Relaxed structures: P4/mmm NbIr(101) on Fm-3m MgO(100)

3 cells of NbIr(101) on 5 of MgO(100), with [010] along [011]; the film is strained by +3.7% and +2.8% in the plane and −3.1% along its normal. The learned potential PET-MAD placed the film on the substrate, for up to three pairs of terminations. DFT then relaxed up to 6 Å on each side of the interface, with the rest of the substrate held and the rest of the film rigid, and the same atoms of each slab alone.

The interface (18 Ir, 45 Mg, 18 Nb and 45 O atoms), relaxed in r2SCAN+rVV10:
126
Lattice="2.9591 0 0 0 14.7953 0 0 0 44.8" pbc="T T F"
Mg 2.956 0 7.128
O 1.477 1.479 7.112
Mg 2.956 2.959 7.128
O 1.477 4.438 7.112
Mg 2.956 5.918 7.128
O 1.477 7.398 7.112
Mg 2.956 8.877 7.128
O 1.477 10.357 7.112
Mg 2.956 11.836 7.128
O 1.477 13.316 7.112
O 2.956 -0.001 9.235
Mg 1.477 1.479 9.217
O 2.956 2.958 9.235
Mg 1.477 4.438 9.217
O 2.956 5.918 9.235
Mg 1.477 7.398 9.217
O 2.956 8.877 9.235
Mg 1.477 10.357 9.217
O 2.956 11.836 9.235
Mg 1.477 13.316 9.217
Mg 2.957 0 11.311
O 1.478 1.479 11.329
Mg 2.957 2.959 11.311
O 1.478 4.438 11.329
Mg 2.957 5.918 11.311
O 1.478 7.397 11.329
Mg 2.957 8.877 11.311
O 1.478 10.356 11.329
Mg 2.957 11.836 11.311
O 1.478 13.315 11.329
O 0 0 13.411
Mg 1.48 1.479 13.411
O 0 2.959 13.411
Mg 1.48 4.439 13.411
O 0 5.918 13.411
Mg 1.48 7.398 13.411
O 0 8.877 13.411
Mg 1.48 10.357 13.411
O 0 11.836 13.411
Mg 1.48 13.316 13.411
Mg 0 0 15.504
O 1.48 1.479 15.504
Mg 0 2.959 15.504
O 1.48 4.439 15.504
Mg 0 5.918 15.504
O 1.48 7.398 15.504
Mg 0 8.877 15.504
O 1.48 10.357 15.504
Mg 0 11.836 15.504
O 1.48 13.316 15.504
O 0 0 17.596
Mg 1.48 1.479 17.596
O 0 2.959 17.596
Mg 1.48 4.439 17.596
O 0 5.918 17.596
Mg 1.48 7.398 17.596
O 0 8.877 17.596
Mg 1.48 10.357 17.596
O 0 11.836 17.596
Mg 1.48 13.316 17.596
Mg 0 0.012 19.682
O 1.48 1.479 19.671
Mg 0 2.946 19.682
O 1.48 4.438 19.684
Mg 0 5.932 19.703
O 1.48 7.42 19.721
Mg 0 8.877 19.717
O 1.48 10.334 19.722
Mg 0 11.819 19.704
O 1.48 13.313 19.686
Mg 1.48 4.405 21.742
Mg 1.48 13.344 21.742
O 0 0.044 21.778
Mg 1.48 1.478 21.786
O 0 2.911 21.781
O 0 5.939 21.765
O 0 11.808 21.775
Mg 1.48 7.394 21.863
Mg 1.48 10.357 21.867
O 0 8.878 21.962
O 1.48 4.403 23.714
O 1.48 13.352 23.709
Mg 0 5.775 23.818
Mg 0.001 11.986 23.835
Mg 0 3.025 23.974
Mg 0 14.726 23.965
O 1.48 1.473 24.124
O 1.48 7.247 24.064
O 1.48 10.507 24.104
Mg 0 8.855 24.165
Nb 1.48 1.446 26.325
Nb 1.48 6.532 26.337
Nb 1.48 11.11 26.334
Ir 0.001 3.987 26.67
Ir 0.001 13.625 26.655
Ir 0.001 8.821 26.846
Ir 0.001 1.504 28.613
Ir 0.001 6.435 28.634
Ir 0.001 11.344 28.634
Nb 1.481 3.936 28.785
Nb 1.481 13.772 28.766
Nb 1.481 8.856 28.943
Nb 1.481 0.779 30.984
Ir 0.001 3.244 30.984
Nb 1.481 5.71 30.984
Ir 0.001 8.176 30.984
Nb 1.481 10.642 30.984
Ir 0.001 13.108 30.984
Ir 0.001 0.057 33.206
Nb 1.481 2.523 33.206
Ir 0.001 4.989 33.206
Nb 1.481 7.454 33.206
Ir 0.001 9.92 33.206
Nb 1.481 12.386 33.206
Nb 1.485 4.263 35.371
Nb 1.485 9.195 35.371
Nb 1.485 14.127 35.371
Ir 0.003 1.744 35.567
Ir 0.003 6.676 35.567
Ir 0.003 11.607 35.567
Ir 0.011 4.322 37.556
Ir 0.011 9.254 37.556
Ir 0.011 14.186 37.556
Nb 1.482 1.874 37.708
Nb 1.482 6.806 37.708
Nb 1.482 11.738 37.708

The strained slab of P4/mmm NbIr(101) alone (18 Ir and 18 Nb atoms), relaxed in r2SCAN+rVV10:
36
Lattice="2.9591 0 0 0 14.7953 0 0 0 25.6" pbc="T T F"
Nb 1.483 1.251 7.147
Nb 1.483 6.183 7.147
Nb 1.483 11.115 7.147
Ir 0.003 3.683 7.377
Ir 0.003 8.615 7.377
Ir 0.003 13.547 7.377
Ir 0.004 1.437 9.353
Ir 0.003 6.369 9.353
Ir 0.004 11.301 9.353
Nb 1.483 3.865 9.505
Nb 1.483 8.797 9.505
Nb 1.483 13.728 9.506
Nb 1.483 0.701 11.688
Ir 0.003 3.167 11.688
Nb 1.483 5.633 11.688
Ir 0.003 8.099 11.688
Nb 1.483 10.565 11.688
Ir 0.003 13.031 11.688
Nb 1.483 2.445 13.91
Ir 0.003 4.911 13.91
Nb 1.483 7.377 13.91
Ir 0.003 9.843 13.91
Nb 1.483 12.309 13.91
Ir 0.003 14.775 13.91
Nb 1.487 4.186 16.075
Nb 1.487 9.117 16.075
Nb 1.487 14.049 16.075
Ir 0.005 1.667 16.271
Ir 0.005 6.598 16.271
Ir 0.005 11.53 16.271
Ir 0.013 4.245 18.26
Ir 0.013 9.177 18.26
Ir 0.013 14.108 18.26
Nb 1.484 1.797 18.412
Nb 1.484 6.729 18.412
Nb 1.484 11.661 18.412
